Relaxed structures from a DFT study of these cases:
- Nb in place of one Si atom in the top plane of the Si-terminated CoSi2(111) surface
- Nb in place of one Si atom 1.5 Å below the Si-terminated CoSi2(111) surface
- Nb in place of one Si atom 4.5 Å below the Si-terminated CoSi2(111) surface
- Nb in place of one Si atom 6.1 Å below the Si-terminated CoSi2(111) surface

They can include metastable forms, forms that only their symmetry keeps from distorting, and reference structures, such as a clean host or a free molecule. Many lattices were held, and may come from another functional. Learned potentials proposed many of the starting structures, and made any amorphous part.

A slab (16 Co, 1 Nb and 31 Si atoms), relaxed in rev-vdW-DF2 with the first 12 atoms held:
48
Lattice="7.5604 0 0 -3.7802 6.5475 0 0 0 24.3" pbc="T T F"
Si 0 2.183 5.5
Si 3.78 2.183 5.5
Si -1.89 5.456 5.5
Si 1.89 5.456 5.5
Co 1.89 1.091 6.272
Co 5.67 1.091 6.272
Co 0 4.365 6.272
Co 3.78 4.365 6.272
Si 0 0 7.043
Si 3.78 0 7.043
Si -1.89 3.274 7.043
Si 1.89 3.274 7.043
Si 1.889 1.092 8.56
Si 5.671 1.092 8.56
Si 0 4.364 8.56
Si 3.78 4.365 8.568
Co -0.001 0.001 9.362
Co 3.78 0 9.372
Co -1.89 3.274 9.362
Co 1.889 3.274 9.362
Si -0.001 2.183 10.12
Si 3.779 2.186 10.133
Si -1.894 5.455 10.133
Si 1.893 5.455 10.134
Si 3.779 0 11.68
Si 1.895 3.278 11.67
Si 5.661 3.278 11.669
Si 3.779 6.54 11.67
Co -0.002 2.183 12.428
Co 3.778 2.185 12.452
Co -1.894 5.456 12.452
Co 1.89 5.456 12.452
Si 1.888 1.092 13.212
Si 5.668 1.092 13.211
Si -0.002 4.365 13.211
Si 3.779 4.365 13.233
Si -0.003 2.182 14.748
Si 3.778 2.174 14.755
Si -1.884 5.461 14.755
Si 1.88 5.461 14.755
Co 1.904 1.082 15.538
Co 5.652 1.082 15.537
Co -0.002 4.383 15.537
Co 3.778 4.365 15.528
Si -0.002 0.03 16.193
Si -1.867 3.259 16.194
Si 1.862 3.259 16.193
Nb 3.778 0 16.488

A slab (16 Co, 1 Nb and 31 Si atoms), relaxed in rev-vdW-DF2 with the first 12 atoms held:
48
Lattice="7.5604 0 0 -3.7802 6.5475 0 0 0 24.3" pbc="T T F"
Si 0 2.183 5.5
Si 3.78 2.183 5.5
Si -1.89 5.456 5.5
Si 1.89 5.456 5.5
Co 1.89 1.091 6.272
Co 5.67 1.091 6.272
Co 0 4.365 6.272
Co 3.78 4.365 6.272
Si 0 0 7.043
Si 3.78 0 7.043
Si -1.89 3.274 7.043
Si 1.89 3.274 7.043
Si 3.78 4.365 8.548
Si 1.888 1.093 8.559
Si 5.673 1.093 8.559
Si 0 4.362 8.559
Co 3.78 0 9.377
Co 1.904 3.281 9.366
Co 5.657 3.281 9.366
Co 3.78 6.532 9.366
Si 0 2.182 10.08
Si 3.78 2.198 10.169
Si -1.904 5.448 10.169
Si 1.905 5.448 10.169
Si 3.781 -0.001 11.595
Si 1.93 3.296 11.663
Si 5.631 3.296 11.663
Si 3.78 6.501 11.663
Co 0 2.182 12.366
Co 3.78 2.188 12.542
Co -1.896 5.453 12.542
Co 1.896 5.453 12.542
Si 1.77 1.16 13.152
Si 5.791 1.16 13.152
Si 0 4.226 13.152
Si 3.78 4.364 13.347
Nb 3.78 0 14.205
Si 0 2.182 14.748
Si 3.78 2.36 15.005
Si -2.044 5.367 15.005
Si 2.044 5.367 15.005
Co 1.84 1.12 15.494
Co 5.72 1.12 15.494
Co 0 4.307 15.494
Co 3.78 4.365 15.884
Si 0 0.098 16.376
Si -1.805 3.224 16.376
Si 1.804 3.224 16.376

A slab (16 Co, 1 Nb and 31 Si atoms), relaxed in rev-vdW-DF2 with the first 12 atoms held:
48
Lattice="7.5604 0 0 -3.7802 6.5475 0 0 0 24.3" pbc="T T F"
Si 0 2.183 5.5
Si 3.78 2.183 5.5
Si -1.89 5.456 5.5
Si 1.89 5.456 5.5
Co 1.89 1.091 6.272
Co 5.67 1.091 6.272
Co 0 4.365 6.272
Co 3.78 4.365 6.272
Si 0 0 7.043
Si 3.78 0 7.043
Si -1.89 3.274 7.043
Si 1.89 3.274 7.043
Si 1.89 1.094 8.565
Si 5.67 1.091 8.556
Si 0.003 4.363 8.565
Si 3.778 4.363 8.565
Co 0 0 9.355
Co 3.78 0 9.355
Co -1.89 3.274 9.355
Co 1.89 3.274 9.366
Si -0.004 2.18 10.131
Si 3.784 2.18 10.131
Si 1.89 5.461 10.132
Si -1.89 5.456 10.156
Si -1.89 3.28 11.672
Si 1.89 3.273 11.676
Si -3.775 6.544 11.671
Si -0.006 6.544 11.672
Co 0.002 2.184 12.443
Co 3.777 2.184 12.443
Co 1.89 5.453 12.443
Co -1.891 5.456 12.485
Si 1.89 1.105 13.243
Si 5.67 1.091 13.235
Si 0.011 4.358 13.243
Si 3.768 4.358 13.243
Si 0.011 2.189 14.754
Si 3.768 2.189 14.753
Si 1.889 5.442 14.754
Nb -1.891 5.456 14.95
Co 5.67 1.091 15.563
Co 1.89 1.157 15.611
Co 0.056 4.332 15.611
Co 3.723 4.331 15.611
Si 3.857 0.044 16.278
Si 7.482 0.044 16.279
Si 5.67 3.184 16.278
Si 1.889 3.274 16.379

A slab (16 Co, 1 Nb and 31 Si atoms), relaxed in rev-vdW-DF2 with the first 12 atoms held:
48
Lattice="7.5604 0 0 -3.7802 6.5475 0 0 0 24.3" pbc="T T F"
Si 0 2.183 5.5
Si 3.78 2.183 5.5
Si -1.89 5.456 5.5
Si 1.89 5.456 5.5
Co 1.89 1.091 6.272
Co 5.67 1.091 6.272
Co 0 4.365 6.272
Co 3.78 4.365 6.272
Si 0 0 7.043
Si 3.78 0 7.043
Si -1.89 3.274 7.043
Si 1.89 3.274 7.043
Si 1.879 1.085 8.56
Si 5.68 1.085 8.56
Si -0.001 4.365 8.579
Si 3.78 4.378 8.56
Co -0.001 0 9.37
Co 3.78 0.005 9.377
Co 1.894 3.271 9.376
Co 5.666 3.271 9.377
Si -0.001 2.197 10.16
Si 3.779 2.183 10.158
Si -1.878 5.449 10.16
Si 1.877 5.449 10.16
Si 3.779 0.003 11.706
Si 1.892 3.272 11.705
Si 5.667 3.272 11.706
Nb 7.56 0 11.777
Co 3.779 2.182 12.494
Co -0.001 2.25 12.543
Co -1.832 5.422 12.543
Co 1.83 5.422 12.542
Si 1.924 1.111 13.362
Si 5.635 1.111 13.362
Si 3.78 4.325 13.362
Si -0.001 4.365 13.478
Si 0 2.188 14.878
Si 3.779 2.182 14.855
Si -1.885 5.452 14.879
Si 1.884 5.452 14.878
Co 1.896 1.094 15.653
Co 5.663 1.094 15.653
Co 3.78 4.356 15.653
Co -0.001 4.364 15.757
Si 3.779 0.016 16.388
Si 7.559 -0.001 16.371
Si 1.904 3.264 16.388
Si 5.655 3.265 16.388

A slab (16 Co, 1 Nb and 31 Si atoms), relaxed in rev-vdW-DF2 with the first 12 atoms held:
48
Lattice="7.5604 0 0 -3.7802 6.5475 0 0 0 24.3" pbc="T T F"
Si 0 2.183 5.5
Si 3.78 2.183 5.5
Si -1.89 5.456 5.5
Si 1.89 5.456 5.5
Co 1.89 1.091 6.272
Co 5.67 1.091 6.272
Co 0 4.365 6.272
Co 3.78 4.365 6.272
Si 0 0 7.043
Si 3.78 0 7.043
Si -1.89 3.274 7.043
Si 1.89 3.274 7.043
Si 1.89 1.091 8.508
Si 5.67 1.13 8.557
Si -0.033 4.346 8.557
Si 3.813 4.346 8.558
Co 0.049 0.028 9.39
Co 3.731 0.028 9.39
Co 1.89 3.217 9.39
Co -1.89 3.274 9.414
Si -0.002 2.184 10.213
Si 3.782 2.184 10.213
Si -1.89 5.454 10.213
Nb 1.89 5.456 10.152
Si -1.891 3.274 11.746
Si 0.008 0.005 11.773
Si 3.771 0.005 11.773
Si 1.89 3.264 11.773
Co -0.014 2.191 12.544
Co 3.793 2.191 12.544
Co -1.891 5.441 12.544
Co 1.89 5.456 12.569
Si 1.889 1.092 13.299
Si 5.67 1.082 13.377
Si 0.007 4.37 13.377
Si 3.772 4.37 13.377
Si -0.011 2.189 14.873
Si 3.79 2.189 14.873
Si -1.891 5.445 14.873
Si 1.889 5.457 14.878
Co 1.889 1.092 15.58
Co 5.669 1.099 15.693
Co -0.007 4.362 15.693
Co 3.785 4.362 15.693
Si 0.011 0.008 16.343
Si 3.767 0.008 16.343
Si 1.889 3.26 16.342
Si -1.891 3.274 16.394
